Relaxed crystal structures

V2BeSi3 (C2221), relaxed in r2SCAN:
{"group": "C222_1", "cell": {"a": 4.555, "b": 7.807, "c": 8.155}, "sites": [["V", "4a", 0.2461, 0, 0], ["V", "4b", 0, 0.7529, 0.25], ["Be", "4b", 0, 0.4226, 0.25], ["Si", "4b", 0, 0.0853, 0.25], ["Si", "8c", 0.2669, 0.1637, 0.5044]]}

Cr2BeSi3 (P3112), relaxed in r2SCAN:
{"group": "P3_112", "cell": {"a": 4.364, "c": 12.269}, "sites": [["Cr", "3a", 0.4993, 0.5007, "1/3"], ["Cr", "3b", 0.5056, 0.4944, "5/6"], ["Be", "3a", 0.165, 0.835, "1/3"], ["Si", "3a", 0.8322, 0.1678, "1/3"], ["Si", "3b", 0.1726, 0.8274, "5/6"], ["Si", "3b", 0.8446, 0.1554, "5/6"]]}

LiSi3B2 (Cm), relaxed in r2SCAN:
{"group": "Cm", "cell": {"a": 15.939, "b": 3.405, "c": 5.655, "beta": 96.52}, "sites": [["Li", "2a", 0.623, 0, 0.461], ["Li", "2a", 0.8384, 0, 0.5183], ["B", "2a", 0.2639, 0, 0.6689], ["B", "2a", 0.7735, 0, 0.1738], ["B", "2a", 0.0958, 0, 0.1767], ["B", "2a", 0.4996, 0, 0.6364], ["Si", "2a", 0.0048, 0, 0.4275], ["Si", "2a", 0.5836, 0, 0.9551], ["Si", "2a", 0.398, 0, 0.8254], ["Si", "2a", 0.893, 0, 0.1159], ["Si", "2a", 0.2276, 0, 0.3007], ["Si", "2a", 0.7301, 0, 0.8338]]}

FeBe2Si3 (I4cm), relaxed in r2SCAN:
{"group": "I4cm", "cell": {"a": 5.786, "c": 8.585}, "sites": [["Fe", "4a", 0, 0, 0.25], ["Si", "4a", 0, 0, 0.002], ["Be", "8c", 0.1821, 0.6821, 0.1409], ["Si", "8c", 0.145, 0.645, 0.8504]]}

CoBe2Si3 (I4cm), relaxed in r2SCAN:
{"group": "I4cm", "cell": {"a": 5.703, "c": 8.704}, "sites": [["Co", "4a", 0, 0, 0.25], ["Si", "4a", 0, 0, 0.0016], ["Be", "8c", 0.1775, 0.6775, 0.1339], ["Si", "8c", 0.1454, 0.6454, 0.8489]]}

Cr2AlSi3 (P4mm), relaxed in r2SCAN:
{"group": "P4mm", "cell": {"a": 3.059, "c": 7.769}, "sites": [["Cr", "1a", 0, 0, 0], ["Al", "1b", 0.5, 0.5, 0.1778], ["Si", "1a", 0, 0, 0.3612], ["Cr", "1b", 0.5, 0.5, 0.5225], ["Si", "1a", 0, 0, 0.6798], ["Si", "1b", 0.5, 0.5, 0.852]]}

Mo2AlSi3 (P3112), relaxed in r2SCAN:
{"group": "P3_112", "cell": {"a": 4.67, "c": 13.062}, "sites": [["Mo", "3a", 0.4972, 0.5028, "1/3"], ["Mo", "3b", 0.5037, 0.4963, "5/6"], ["Al", "3a", 0.1605, 0.8395, "1/3"], ["Si", "3a", 0.8341, 0.1659, "1/3"], ["Si", "3b", 0.1636, 0.8364, "5/6"], ["Si", "3b", 0.8396, 0.1604, "5/6"]]}

Ca2BeSi3 (P6/mmm), relaxed in r2SCAN:
{"group": "P6/mmm", "cell": {"a": 7.863, "c": 4.387}, "sites": [["Ca", "1a", 0, 0, 0], ["Ca", "3f", 0.5, 0, 0], ["Be", "2d", "1/3", "2/3", 0.5], ["Si", "6m", 0.1723, 0.3446, 0.5]]}

Li2RuSi3 (P63/mmc), relaxed in r2SCAN:
{"group": "P6_3/mmc", "cell": {"a": 4.985, "c": 7.888}, "sites": [["Li", "4f", "1/3", "2/3", 0.5515], ["Ru", "2a", 0, 0, 0], ["Si", "6h", 0.1683, 0.3366, 0.25]]}
